Relaxed structures from a DFT study of these cases:
- an inhibitor layer of methanethiol (bound by MeSH + OH* → CH3S* + H2O) on amorphous HfO2 with 6.7 OH per nm²
- a full inhibitor layer of methanethiol (bound by MeSH + OH* → CH3S* + H2O) on amorphous HfO2 with 6.7 OH per nm²

They can include metastable forms and reference structures, such as a clean host or a free molecule. Learned potentials proposed many of the starting structures, and made any amorphous part.

A slab (C3H20Hf28O60S3), relaxed in r2SCAN+rVV10 with the first 49 atoms held:
114
Lattice="11.0452 0 0 -0.3012 10.8186 0 0 0 30" pbc="T T F"
H 3.936 6.808 6
O 4.147 7.473 6.655
H 0.503 1.544 7.021
H 2.618 3.776 7.005
O 1.034 0.885 7.479
O 1.971 3.436 7.627
H 6.892 8.544 7.691
O 1.544 9.102 7.87
O 9.528 8.735 8.066
Hf 3.057 7.979 8.209
H 4.377 10.627 8.22
O 2.018 6.307 8.3
O 4.565 9.685 8.312
O 6.901 8.257 8.61
Hf -0.088 9.996 8.559
O 10.165 4.413 8.75
Hf 2.333 1.742 8.914
O 4.261 1.958 8.916
Hf 1.026 4.792 8.981
H 6.879 6.044 8.958
O 9.872 0.572 9.287
O 6.962 5.309 9.578
O 7.571 2.533 9.751
Hf 8.725 8.243 9.782
O 1.72 0.124 9.932
Hf 5.617 9.168 10.042
O 1.548 3.061 10.13
Hf 8.717 4.309 10.109
O 3.958 7.954 10.117
Hf 5.618 2.347 10.356
O 9.403 6.454 10.389
O 10.53 9.066 10.431
O 5.564 0.263 10.567
Hf 8.797 1.012 10.78
O 7.66 9.826 10.836
O 0.983 5.385 10.872
O 5.046 4.194 10.951
O 6.887 7.56 10.973
O 9.74 2.813 11.216
Hf 6.206 5.764 11.69
O 1.466 8.172 11.661
Hf 0.733 10.249 11.7
Hf -0.152 6.857 11.828
Hf 0.517 3.438 11.92
O 7.726 4.499 11.956
O 4.279 2.079 12.061
O 6.846 1.814 12.203
Hf 3.387 7.977 12.179
O 5.192 9.052 12.168
O 9.972 0.189 12.258
O 1.007 1.501 12.361
O 4.186 6.155 12.367
O 10.284 5.033 12.615
O 2.802 10.187 12.587
Hf 5.129 0.316 12.68
Hf 7.385 8.718 12.733
Hf 4.027 3.961 12.806
O 9.402 8.122 12.798
O 2.042 4.131 13.183
O 6.859 6.856 13.382
O 6.661 10.45 13.534
Hf 7.388 3.183 13.595
O 5.779 4.396 13.624
O 0.425 9.893 13.714
O 0.385 6.852 13.918
Hf 10.78 1.072 13.994
O 8.842 1.791 14.274
O -0.023 3.144 14.269
O 3.028 8.07 14.258
O 3.793 2.768 14.531
O 4.421 0.161 14.642
Hf 10.276 5.126 14.599
Hf 10.129 8.604 14.749
Hf 2.224 10.092 14.741
O 8.283 4.728 14.821
O 7.893 8.707 14.913
H 4.83 7.591 15.049
Hf 7.881 0.249 15.149
O 1.577 1.164 15.063
O 6.471 1.93 15.051
Hf 1.939 3.324 15.146
Hf 7.473 6.652 15.261
O 9.576 10.533 15.346
O 3.304 5.218 15.403
Hf 1.885 6.828 15.416
O 9.489 6.828 15.624
O 5.433 7.188 15.699
O 0.91 8.593 15.841
O 0.825 5.031 15.858
Hf 4.632 1.713 15.999
H 6.31 3.6 16.583
O 5.37 3.616 16.798
Hf 4.603 5.603 16.822
O 2.88 2.684 16.939
O 6.769 5.889 17.117
O 3.073 7.106 17.134
S 3.109 10.407 17.211
S 6.747 0.461 17.407
H 3.195 8.025 17.435
H 5.881 8.927 17.592
H 1.363 0.766 17.658
H 3.035 3.257 17.721
H 7.271 5.306 17.693
H 1 9.89 18.213
C 1.608 10.792 18.163
C 6.3 9.676 18.261
H 7.287 9.368 18.602
S 3.93 4.835 19.113
H 5.641 9.805 19.117
H 2.194 0.296 19.162
H 1.813 6.022 19.203
C 2.685 5.944 19.848
H 3.103 6.937 20.004
H 2.395 5.525 20.81
